Relaxed structures from a DFT study of interstitial H at the (103)[010] symmetric tilt grain boundary in C11b WSi2

They can include metastable forms and reference structures, such as a clean host or a free molecule. Learned potentials proposed many of the starting structures, and made any amorphous part.

A periodic cell (HSi54W27), relaxed in r2SCAN:
82
Lattice="9.6348 0 0 0 9.6348 0 4.8174 4.8174 11.7056" pbc="T T T"
Si 1.078 1.627 0.905
Si 4.292 1.628 0.907
Si 7.499 1.628 0.907
Si 1.078 4.836 0.907
Si 4.289 4.836 0.906
Si 7.502 4.836 0.906
Si 1.078 8.044 0.905
Si 4.292 8.044 0.907
Si 7.499 8.044 0.907
Si 2.688 3.235 2.23
Si 5.896 3.238 2.229
Si 9.104 3.235 2.23
Si 2.688 6.436 2.23
Si 5.896 6.433 2.229
Si 9.104 6.436 2.23
Si 2.697 9.653 2.218
Si 5.896 9.653 2.23
Si 9.094 9.653 2.218
W 4.291 1.627 3.523
W 7.5 1.627 3.523
W 10.713 1.633 3.519
W 4.291 4.835 3.522
W 7.501 4.835 3.522
W 10.713 4.836 3.524
W 4.291 8.044 3.523
W 7.5 8.044 3.523
W 10.713 8.039 3.519
H 10.713 9.653 4.427
Si 2.687 3.236 4.813
Si 5.896 3.236 4.81
Si 9.105 3.236 4.813
Si 2.687 6.435 4.813
Si 5.896 6.435 4.81
Si 9.105 6.435 4.813
Si 2.828 9.653 4.85
Si 5.896 9.653 4.816
Si 8.964 9.653 4.85
Si 4.29 4.836 6.138
Si 7.501 4.836 6.138
Si 10.713 4.836 6.138
Si 4.303 8.023 6.149
Si 7.488 8.023 6.149
Si 4.303 11.283 6.149
Si 7.488 11.283 6.149
Si 10.713 8.022 6.153
Si 10.713 11.284 6.153
W 5.896 3.234 7.428
W 9.106 3.232 7.427
W 12.32 3.232 7.427
W 5.896 6.438 7.428
W 9.107 6.439 7.427
W 12.32 6.439 7.427
W 5.896 9.653 7.425
W 9.104 9.653 7.416
W 12.322 9.653 7.416
Si 4.289 4.836 8.72
Si 7.502 4.836 8.72
Si 10.713 4.836 8.718
Si 4.289 8.048 8.718
Si 7.502 8.048 8.718
Si 10.713 8.048 8.716
Si 4.289 11.258 8.718
Si 7.502 11.258 8.718
Si 10.713 11.258 8.716
Si 5.896 6.442 10.039
Si 9.108 6.441 10.038
Si 12.319 6.441 10.038
Si 5.896 9.653 10.038
Si 9.107 9.653 10.036
Si 12.32 9.653 10.036
Si 5.896 12.864 10.039
Si 9.108 12.865 10.038
Si 12.319 12.865 10.038
W 7.502 4.836 11.329
W 10.713 4.836 11.328
W 13.924 4.836 11.329
W 7.502 8.048 11.326
W 10.713 8.048 11.325
W 13.924 8.048 11.326
W 7.502 11.258 11.326
W 10.713 11.258 11.325
W 13.924 11.258 11.326

A periodic cell (HSi54W27), relaxed in r2SCAN:
82
Lattice="9.6348 0 0 0 9.6348 0 4.8174 4.8174 11.7056" pbc="T T T"
Si 1.926 1.129 0.821
Si 5.138 1.129 0.824
Si 8.351 1.129 0.821
Si 1.926 4.34 0.824
Si 5.138 4.34 0.825
Si 8.351 4.34 0.824
Si 1.926 7.553 0.824
Si 5.138 7.553 0.825
Si 8.351 7.553 0.824
Si 3.533 2.734 2.144
Si 6.744 2.734 2.144
Si 9.956 2.735 2.142
Si 3.532 5.946 2.145
Si 6.745 5.946 2.145
Si 9.956 5.946 2.144
Si 3.533 9.158 2.144
Si 6.744 9.158 2.144
Si 9.956 9.157 2.142
W 1.926 4.34 3.432
W 5.138 4.34 3.435
W 8.351 4.34 3.432
W 1.926 7.553 3.432
W 5.138 7.553 3.435
W 8.35 7.553 3.432
W 1.926 10.764 3.43
W 5.138 10.764 3.434
W 8.351 10.764 3.43
Si 3.529 2.733 4.718
Si 6.748 2.733 4.718
Si 9.956 2.735 4.718
Si 3.53 5.946 4.716
Si 6.747 5.946 4.716
Si 9.956 5.946 4.719
Si 3.529 9.16 4.718
Si 6.748 9.16 4.718
Si 9.956 9.157 4.718
Si 5.138 4.327 6.029
Si 8.355 4.337 6.041
Si 11.556 4.337 6.041
Si 5.138 7.565 6.029
Si 8.355 7.556 6.041
Si 11.556 7.556 6.041
Si 5.138 10.764 6.041
Si 8.358 10.764 6.04
Si 11.553 10.764 6.04
W 3.524 5.946 7.33
W 6.753 5.947 7.33
W 9.956 5.946 7.335
W 3.53 9.159 7.335
W 6.747 9.159 7.335
W 9.956 9.159 7.333
W 3.53 12.368 7.335
W 6.747 12.368 7.335
W 9.956 12.369 7.333
H 5.138 5.947 8.237
Si 8.356 4.338 8.624
Si 11.555 4.338 8.624
Si 8.356 7.555 8.624
Si 11.555 7.555 8.624
Si 5.138 10.764 8.627
Si 8.356 10.764 8.622
Si 11.555 10.764 8.622
Si 5.138 4.197 8.661
Si 5.138 7.696 8.661
Si 9.956 5.946 9.949
Si 9.956 9.158 9.95
Si 9.956 12.369 9.95
Si 6.769 5.946 9.964
Si 13.142 5.946 9.964
Si 6.769 9.171 9.961
Si 13.143 9.171 9.961
Si 6.769 12.356 9.961
Si 13.143 12.356 9.961
W 5.138 7.555 11.227
W 8.352 7.553 11.238
W 11.56 7.553 11.238
W 5.138 10.764 11.237
W 8.354 10.764 11.24
W 11.558 10.764 11.24
W 5.138 13.972 11.228
W 8.352 13.974 11.238
W 11.56 13.975 11.238

A periodic cell (HSi140W70), relaxed in r2SCAN with the first 15 atoms held:
211
Lattice="8.029 -6.1993 0 8.029 6.1993 0 0 0 28.3494" pbc="T T T"
Si 8.029 -5.702 0
W 6.423 -3.681 0
W 9.635 -3.681 0
Si 4.817 -1.635 0
Si 8.029 -1.635 0
Si 11.241 -1.635 0
Si 3.212 0.497 0
Si 6.423 0.497 0
Si 9.635 0.497 0
Si 12.846 0.497 0
W 4.817 2.518 0
W 8.029 2.518 0
W 11.241 2.518 0
Si 6.423 4.564 0
Si 9.635 4.564 0
Si 8.029 -4.106 2.026
Si 3.212 -2.023 2.024
Si 6.423 -2.023 2.024
Si 9.635 -2.022 2.024
Si 12.846 -2.023 2.024
W 1.605 0.032 2.045
W 4.817 0.032 2.044
W 8.029 0.032 2.044
W 11.24 0.032 2.045
W 14.451 0.032 2.044
Si 3.212 2.093 2.026
Si 6.424 2.093 2.026
Si 9.635 2.094 2.026
Si 12.846 2.093 2.026
Si 8.029 4.177 2.024
Si 3.212 -0.394 4.045
Si 6.424 -0.395 4.046
Si 9.635 -0.395 4.047
Si 12.846 -0.395 4.046
Si 8.029 5.805 4.045
Si 6.422 -4.51 4.058
Si 9.635 -4.51 4.058
W 4.817 -2.451 4.053
W 8.029 -2.452 4.053
W 11.241 -2.452 4.053
Si 4.819 1.689 4.058
Si 8.031 1.689 4.059
Si 11.239 1.689 4.059
W 6.424 3.748 4.053
W 9.635 3.748 4.054
W 8.028 -4.945 6.074
Si 6.422 -2.882 6.059
Si 9.635 -2.882 6.059
Si 1.606 -0.806 6.08
Si 4.817 -0.807 6.08
Si 8.03 -0.805 6.081
Si 11.24 -0.805 6.081
Si 14.452 -0.807 6.08
W 3.213 1.255 6.074
W 6.426 1.254 6.074
W 9.635 1.254 6.077
W 12.843 1.254 6.074
Si 4.818 3.317 6.059
Si 8.029 3.315 6.061
Si 11.24 3.315 6.061
Si 4.813 -3.299 8.104
Si 8.026 -3.297 8.103
Si 11.243 -3.296 8.103
W 3.214 -1.234 8.102
W 6.423 -1.24 8.096
W 9.635 -1.241 8.098
W 12.846 -1.24 8.096
Si 1.606 0.83 8.058
Si 4.833 0.83 8.063
Si 8.031 0.819 8.087
Si 11.238 0.819 8.087
Si 14.436 0.83 8.063
Si 6.427 2.901 8.104
Si 9.635 2.899 8.107
W 8.027 4.966 8.102
Si 7.887 -5.819 10.095
W 6.425 -3.735 10.12
W 9.634 -3.724 10.118
Si 4.828 -1.698 10.115
Si 8.026 -1.672 10.112
Si 11.242 -1.671 10.112
Si 3.353 0.381 10.095
Si 6.432 0.406 10.124
Si 9.634 0.407 10.126
Si 12.837 0.406 10.124
W 4.815 2.465 10.12
W 8.027 2.463 10.122
W 11.242 2.463 10.122
Si 6.412 4.502 10.115
Si 9.634 4.494 10.115
H 1.604 0.655 10.424
W 1.606 -0.022 12.136
W 4.814 -0.02 12.127
W 8.026 -0.019 12.132
W 11.243 -0.019 12.132
W 14.455 -0.019 12.127
Si 8.017 -4.156 12.168
Si 3.214 -2.086 12.154
Si 6.424 -2.078 12.155
Si 9.634 -2.075 12.155
Si 12.845 -2.078 12.155
Si 3.223 2.043 12.168
Si 6.423 2.033 12.156
Si 9.634 2.032 12.155
Si 12.845 2.033 12.156
Si 8.026 4.114 12.154
Si 6.421 -4.558 14.185
Si 9.635 -4.559 14.186
W 4.819 -2.504 14.177
W 8.03 -2.506 14.179
W 11.239 -2.506 14.179
Si 3.217 -0.48 14.185
Si 6.429 -0.481 14.187
Si 9.634 -0.479 14.184
Si 12.839 -0.481 14.187
Si 4.819 1.641 14.185
Si 8.029 1.642 14.183
Si 11.24 1.642 14.183
W 6.421 3.695 14.177
W 9.635 3.697 14.176
Si 8.023 5.719 14.185
Si 8.028 -4.162 16.211
Si 3.212 -2.077 16.21
Si 6.424 -2.078 16.212
Si 9.634 -2.078 16.213
Si 12.845 -2.078 16.212
W 1.606 -0.017 16.228
W 4.821 -0.017 16.225
W 8.031 -0.017 16.229
W 11.239 -0.017 16.229
W 14.449 -0.017 16.225
Si 3.211 2.037 16.211
Si 6.424 2.039 16.21
Si 9.634 2.039 16.209
Si 12.844 2.039 16.21
Si 8.028 4.122 16.21
Si 8.029 -5.791 18.232
W 6.423 -3.733 18.233
W 9.635 -3.734 18.233
Si 4.817 -1.674 18.245
Si 8.029 -1.674 18.246
Si 11.24 -1.674 18.246
Si 3.212 0.409 18.232
Si 6.424 0.41 18.233
Si 9.635 0.41 18.233
Si 12.845 0.41 18.233
W 4.817 2.466 18.233
W 8.029 2.468 18.233
W 11.24 2.468 18.233
Si 6.423 4.526 18.245
Si 9.634 4.526 18.245
Si 4.817 -3.3 20.245
Si 8.029 -3.3 20.245
Si 11.24 -3.3 20.245
Si 6.423 2.899 20.245
Si 9.635 2.9 20.246
W 3.212 -1.239 20.258
W 6.423 -1.239 20.258
W 9.635 -1.239 20.258
W 12.846 -1.239 20.258
Si 1.606 0.819 20.265
Si 4.817 0.82 20.265
Si 8.029 0.82 20.265
Si 11.24 0.82 20.265
Si 14.452 0.82 20.265
W 8.029 4.96 20.258
W 8.029 -4.946 22.276
Si 6.423 -2.885 22.288
Si 9.635 -2.885 22.288
Si 1.606 -0.806 22.269
Si 4.818 -0.806 22.269
Si 8.029 -0.806 22.269
Si 11.24 -0.806 22.269
Si 14.452 -0.806 22.269
W 3.212 1.253 22.276
W 6.423 1.253 22.276
W 9.635 1.253 22.276
W 12.846 1.253 22.276
Si 4.817 3.314 22.288
Si 8.029 3.314 22.288
Si 11.241 3.314 22.288
Si 6.423 -4.512 24.288
Si 9.635 -4.512 24.288
W 4.817 -2.453 24.299
W 8.029 -2.453 24.299
W 11.24 -2.453 24.299
Si 3.212 -0.396 24.302
Si 6.423 -0.396 24.302
Si 9.635 -0.396 24.302
Si 12.846 -0.396 24.302
Si 4.817 1.688 24.288
Si 8.029 1.688 24.289
Si 11.241 1.688 24.288
W 6.423 3.747 24.299
W 9.635 3.747 24.299
Si 8.029 5.803 24.302
Si 8.029 -4.107 26.321
Si 3.212 -2.024 26.324
Si 6.423 -2.024 26.324
Si 9.635 -2.024 26.324
Si 12.847 -2.024 26.324
W 1.605 0.031 26.308
W 4.817 0.031 26.307
W 8.028 0.031 26.307
W 11.24 0.031 26.308
W 14.452 0.031 26.307
Si 3.212 2.092 26.321
Si 6.423 2.092 26.321
Si 9.635 2.092 26.321
Si 12.847 2.092 26.321
Si 8.029 4.176 26.324

A periodic cell (HSi140W70), relaxed in r2SCAN with the first 15 atoms held:
211
Lattice="8.029 -6.1993 0 8.029 6.1993 0 0 0 28.3494" pbc="T T T"
Si 8.029 -5.702 0
W 6.423 -3.681 0
W 9.635 -3.681 0
Si 4.817 -1.635 0
Si 8.029 -1.635 0
Si 11.241 -1.635 0
Si 3.212 0.497 0
Si 6.423 0.497 0
Si 9.635 0.497 0
Si 12.846 0.497 0
W 4.817 2.518 0
W 8.029 2.518 0
W 11.241 2.518 0
Si 6.423 4.564 0
Si 9.635 4.564 0
Si 8.029 -4.107 2.027
Si 3.212 -2.024 2.025
Si 6.423 -2.024 2.025
Si 9.635 -2.024 2.025
Si 12.846 -2.024 2.025
W 1.605 0.031 2.042
W 4.817 0.031 2.042
W 8.028 0.031 2.041
W 11.24 0.031 2.042
W 14.452 0.031 2.041
Si 3.212 2.092 2.028
Si 6.423 2.092 2.027
Si 9.635 2.092 2.027
Si 12.847 2.092 2.028
Si 8.029 4.175 2.025
W 4.817 -2.453 4.05
W 8.029 -2.453 4.05
W 11.241 -2.453 4.05
Si 3.212 -0.396 4.046
Si 6.423 -0.396 4.046
Si 9.635 -0.396 4.046
Si 12.846 -0.396 4.046
W 6.423 3.747 4.05
W 9.635 3.747 4.05
Si 8.029 5.803 4.046
Si 6.423 -4.512 4.06
Si 9.635 -4.512 4.06
Si 4.817 1.687 4.06
Si 8.029 1.687 4.06
Si 11.241 1.687 4.06
W 8.029 -4.946 6.073
Si 6.423 -2.885 6.06
Si 9.635 -2.885 6.06
Si 1.606 -0.806 6.079
Si 4.817 -0.806 6.079
Si 8.029 -0.806 6.079
Si 11.24 -0.806 6.079
Si 14.452 -0.806 6.079
W 3.211 1.253 6.073
W 6.423 1.253 6.073
W 9.634 1.253 6.073
W 12.846 1.253 6.072
Si 4.817 3.314 6.06
Si 8.029 3.314 6.06
Si 11.24 3.314 6.06
Si 4.817 -3.3 8.103
Si 8.029 -3.3 8.102
Si 11.24 -3.3 8.103
W 3.211 -1.239 8.091
W 6.423 -1.239 8.091
W 9.635 -1.239 8.091
W 12.846 -1.239 8.091
Si 1.605 0.82 8.083
Si 4.817 0.82 8.083
Si 8.029 0.82 8.083
Si 11.24 0.82 8.083
Si 14.451 0.82 8.083
Si 6.423 2.899 8.103
Si 9.634 2.9 8.102
W 8.028 4.96 8.091
Si 8.026 -5.79 10.115
W 6.423 -3.732 10.115
W 9.633 -3.733 10.116
Si 4.817 -1.672 10.102
Si 8.029 -1.673 10.102
Si 11.241 -1.674 10.103
Si 3.21 0.41 10.115
Si 6.423 0.41 10.115
Si 9.636 0.409 10.115
Si 12.846 0.409 10.115
W 4.817 2.467 10.115
W 8.029 2.467 10.116
W 11.24 2.467 10.115
Si 6.422 4.526 10.103
Si 9.633 4.526 10.102
Si 8.028 -4.162 12.139
Si 3.211 -2.077 12.135
Si 6.423 -2.077 12.135
Si 9.638 -2.075 12.137
Si 12.846 -2.077 12.14
W 1.604 -0.017 12.12
W 4.817 -0.013 12.118
W 8.03 -0.017 12.12
W 11.241 -0.016 12.122
W 14.451 -0.016 12.121
Si 3.212 2.039 12.139
Si 6.421 2.039 12.139
Si 9.634 2.037 12.139
Si 12.846 2.034 12.135
Si 8.024 4.124 12.137
Si 6.425 -4.564 14.167
Si 9.638 -4.559 14.168
W 4.817 -2.505 14.166
W 8.027 -2.505 14.173
W 11.239 -2.505 14.173
Si 3.196 -0.465 14.153
Si 6.437 -0.464 14.153
Si 9.637 -0.48 14.169
Si 12.846 -0.482 14.17
Si 4.817 1.641 14.171
Si 8.025 1.64 14.168
Si 11.238 1.635 14.168
W 6.424 3.695 14.173
W 9.636 3.695 14.173
Si 8.026 5.719 14.169
H 4.817 -1.817 15.891
Si 8.04 -4.186 16.195
Si 3.073 -2.105 16.235
Si 6.562 -2.104 16.235
Si 9.643 -2.081 16.204
Si 12.846 -2.08 16.202
W 1.61 -0.019 16.228
W 4.818 -0.005 16.239
W 8.025 -0.019 16.228
W 11.238 -0.02 16.225
W 14.455 -0.02 16.225
Si 3.21 2.038 16.202
Si 6.424 2.038 16.202
Si 9.623 2.013 16.195
Si 12.846 2.006 16.195
Si 8.02 4.118 16.204
Si 8.024 -5.789 18.233
W 6.425 -3.728 18.224
W 9.634 -3.734 18.231
Si 11.242 -1.675 18.244
Si 3.209 0.412 18.237
Si 6.426 0.412 18.237
Si 9.639 0.411 18.233
Si 12.846 0.409 18.23
W 4.817 2.465 18.231
W 8.03 2.466 18.231
W 11.239 2.471 18.224
Si 6.421 4.524 18.244
Si 4.817 -1.664 18.273
Si 8.043 -1.664 18.267
Si 9.62 4.535 18.267
Si 4.818 -3.301 20.246
Si 8.028 -3.301 20.247
Si 11.241 -3.299 20.245
Si 6.423 2.9 20.245
Si 9.635 2.898 20.247
W 3.21 -1.237 20.261
W 6.425 -1.237 20.261
W 9.638 -1.238 20.259
W 12.846 -1.238 20.256
Si 1.605 0.823 20.268
Si 4.817 0.823 20.269
Si 8.03 0.823 20.268
Si 11.241 0.821 20.266
Si 14.452 0.821 20.265
W 8.026 4.962 20.259
W 8.028 -4.945 22.275
Si 6.423 -2.883 22.291
Si 9.635 -2.884 22.29
Si 1.604 -0.804 22.272
Si 4.817 -0.803 22.273
Si 8.031 -0.804 22.272
Si 11.242 -0.804 22.271
Si 14.45 -0.804 22.271
W 3.211 1.254 22.276
W 6.423 1.254 22.276
W 9.636 1.255 22.275
W 12.846 1.255 22.274
Si 4.817 3.315 22.289
Si 8.028 3.315 22.29
Si 11.24 3.316 22.291
Si 6.423 -4.511 24.29
Si 9.635 -4.511 24.29
W 4.817 -2.452 24.299
W 8.029 -2.452 24.299
W 11.241 -2.451 24.299
Si 3.211 -0.395 24.304
Si 6.424 -0.395 24.304
Si 9.635 -0.395 24.304
Si 12.846 -0.395 24.304
Si 4.818 1.689 24.29
Si 8.029 1.689 24.29
Si 11.241 1.689 24.29
W 6.423 3.748 24.299
W 9.635 3.748 24.299
Si 8.028 5.804 24.304
Si 8.029 -4.106 26.323
Si 3.212 -2.023 26.326
Si 6.424 -2.023 26.326
Si 9.635 -2.023 26.326
Si 12.847 -2.023 26.326
W 1.605 0.032 26.307
W 4.817 0.032 26.307
W 8.029 0.032 26.307
W 11.24 0.032 26.307
W 14.452 0.032 26.307
Si 3.212 2.093 26.323
Si 6.423 2.093 26.323
Si 9.635 2.093 26.323
Si 12.847 2.093 26.323
Si 8.029 4.176 26.326

A periodic cell (HSi140W70), relaxed in r2SCAN with the first 15 atoms held:
211
Lattice="8.029 -6.1993 0 8.029 6.1993 0 0 0 28.3494" pbc="T T T"
Si 8.029 -5.702 0
W 6.423 -3.681 0
W 9.635 -3.681 0
Si 4.817 -1.635 0
Si 8.029 -1.635 0
Si 11.241 -1.635 0
Si 3.212 0.497 0
Si 6.423 0.497 0
Si 9.635 0.497 0
Si 12.846 0.497 0
W 4.817 2.518 0
W 8.029 2.518 0
W 11.241 2.518 0
Si 6.423 4.564 0
Si 9.635 4.564 0
Si 8.029 -4.106 2.026
Si 3.212 -2.023 2.023
Si 6.423 -2.023 2.024
Si 9.635 -2.023 2.024
Si 12.847 -2.023 2.024
W 1.605 0.031 2.042
W 4.817 0.031 2.043
W 8.029 0.031 2.043
W 11.24 0.031 2.043
W 14.452 0.031 2.042
Si 3.212 2.093 2.027
Si 6.423 2.093 2.026
Si 9.635 2.093 2.026
Si 12.846 2.093 2.027
Si 8.029 4.176 2.023
Si 3.212 -0.396 4.045
Si 6.424 -0.396 4.046
Si 9.635 -0.396 4.046
Si 12.846 -0.396 4.046
Si 8.029 5.804 4.045
Si 6.423 -4.512 4.059
Si 9.635 -4.512 4.059
W 4.817 -2.452 4.051
W 8.029 -2.452 4.051
W 11.241 -2.452 4.051
Si 4.818 1.688 4.059
Si 8.03 1.688 4.059
Si 11.24 1.688 4.059
W 6.423 3.747 4.051
W 9.635 3.747 4.051
W 8.028 -4.946 6.073
Si 6.422 -2.884 6.058
Si 9.634 -2.884 6.059
Si 1.606 -0.806 6.077
Si 4.817 -0.805 6.078
Si 8.029 -0.806 6.08
Si 11.24 -0.806 6.08
Si 14.452 -0.805 6.078
W 3.212 1.254 6.073
W 6.423 1.253 6.074
W 9.634 1.253 6.074
W 12.846 1.253 6.074
Si 4.818 3.315 6.058
Si 8.03 3.314 6.059
Si 11.239 3.314 6.059
Si 4.813 -3.299 8.1
Si 8.025 -3.298 8.099
Si 11.244 -3.298 8.099
W 3.211 -1.238 8.092
W 6.421 -1.24 8.093
W 9.634 -1.24 8.095
W 12.848 -1.24 8.093
Si 1.605 0.82 8.077
Si 4.819 0.821 8.08
Si 8.029 0.819 8.084
Si 11.239 0.819 8.084
Si 14.45 0.821 8.08
Si 6.427 2.901 8.1
Si 9.634 2.898 8.104
W 8.029 4.961 8.092
Si 8.017 -5.799 10.105
W 6.424 -3.731 10.118
W 9.634 -3.726 10.101
Si 4.814 -1.676 10.104
Si 8.025 -1.669 10.104
Si 11.243 -1.669 10.104
Si 3.222 0.4 10.105
Si 6.423 0.41 10.118
Si 9.634 0.412 10.12
Si 12.845 0.41 10.117
W 4.816 2.468 10.118
W 8.027 2.466 10.118
W 11.241 2.466 10.118
Si 6.424 4.523 10.104
Si 9.634 4.52 10.103
H 9.633 -4.394 11.814
Si 3.21 -2.082 12.147
Si 6.412 -2.058 12.144
Si 12.856 -2.058 12.144
Si 9.634 -2.049 12.144
W 1.605 -0.024 12.12
W 4.811 -0.018 12.123
W 8.026 -0.016 12.126
W 11.243 -0.016 12.126
W 14.457 -0.017 12.123
Si 6.432 2.038 12.149
Si 9.634 2.038 12.149
Si 12.836 2.038 12.149
Si 8.029 4.118 12.147
Si 7.884 -4.144 12.188
Si 3.354 2.056 12.188
Si 6.406 -4.566 14.206
Si 9.634 -4.571 14.201
W 4.816 -2.504 14.176
W 8.026 -2.511 14.171
W 11.242 -2.511 14.171
Si 3.212 -0.48 14.183
Si 6.425 -0.481 14.183
Si 9.634 -0.481 14.182
Si 12.843 -0.481 14.183
Si 4.834 1.633 14.205
Si 8.029 1.64 14.181
Si 11.24 1.64 14.181
W 6.423 3.695 14.176
W 9.634 3.697 14.174
Si 8.027 5.72 14.183
Si 8.028 -4.165 16.213
Si 3.211 -2.078 16.209
Si 6.425 -2.08 16.21
Si 9.634 -2.081 16.21
Si 12.844 -2.08 16.21
W 1.606 -0.02 16.23
W 4.823 -0.019 16.232
W 8.031 -0.02 16.227
W 11.239 -0.02 16.228
W 14.448 -0.019 16.232
Si 3.212 2.034 16.213
Si 6.43 2.039 16.216
Si 9.634 2.037 16.208
Si 12.839 2.038 16.216
Si 8.028 4.121 16.209
Si 8.028 -5.793 18.235
W 6.423 -3.735 18.234
W 9.635 -3.736 18.234
Si 4.818 -1.676 18.247
Si 8.029 -1.676 18.245
Si 11.24 -1.676 18.246
Si 3.212 0.406 18.235
Si 6.424 0.406 18.234
Si 9.634 0.407 18.233
Si 12.845 0.406 18.234
W 4.817 2.464 18.234
W 8.03 2.465 18.234
W 11.24 2.465 18.234
Si 6.422 4.523 18.247
Si 9.634 4.523 18.247
Si 4.817 -3.302 20.247
Si 8.029 -3.302 20.246
Si 11.24 -3.302 20.246
Si 6.423 2.897 20.247
Si 9.635 2.898 20.247
W 3.212 -1.241 20.259
W 6.424 -1.241 20.259
W 9.635 -1.241 20.258
W 12.846 -1.241 20.259
Si 1.606 0.818 20.267
Si 4.818 0.818 20.267
Si 8.029 0.818 20.266
Si 11.24 0.818 20.266
Si 14.452 0.818 20.267
W 8.029 4.958 20.259
W 8.029 -4.948 22.277
Si 6.423 -2.887 22.289
Si 9.635 -2.887 22.289
Si 1.606 -0.807 22.27
Si 4.818 -0.807 22.27
Si 8.029 -0.807 22.27
Si 11.24 -0.807 22.27
Si 14.452 -0.807 22.27
W 3.212 1.252 22.277
W 6.423 1.252 22.277
W 9.635 1.252 22.277
W 12.846 1.252 22.277
Si 4.817 3.313 22.289
Si 8.029 3.313 22.29
Si 11.241 3.313 22.29
Si 6.423 -4.513 24.289
Si 9.635 -4.513 24.289
W 4.817 -2.454 24.3
W 8.029 -2.454 24.3
W 11.24 -2.454 24.3
Si 3.212 -0.397 24.303
Si 6.423 -0.397 24.303
Si 9.635 -0.397 24.303
Si 12.846 -0.397 24.303
Si 4.817 1.686 24.289
Si 8.029 1.686 24.29
Si 11.241 1.686 24.29
W 6.423 3.746 24.3
W 9.635 3.746 24.3
Si 8.029 5.802 24.303
Si 8.029 -4.108 26.322
Si 3.212 -2.025 26.325
Si 6.424 -2.024 26.325
Si 9.635 -2.024 26.325
Si 12.847 -2.025 26.325
W 1.605 0.03 26.308
W 4.817 0.03 26.308
W 8.028 0.03 26.308
W 11.24 0.03 26.308
W 14.452 0.03 26.308
Si 3.212 2.092 26.322
Si 6.423 2.092 26.322
Si 9.635 2.092 26.322
Si 12.847 2.092 26.322
Si 8.029 4.175 26.325
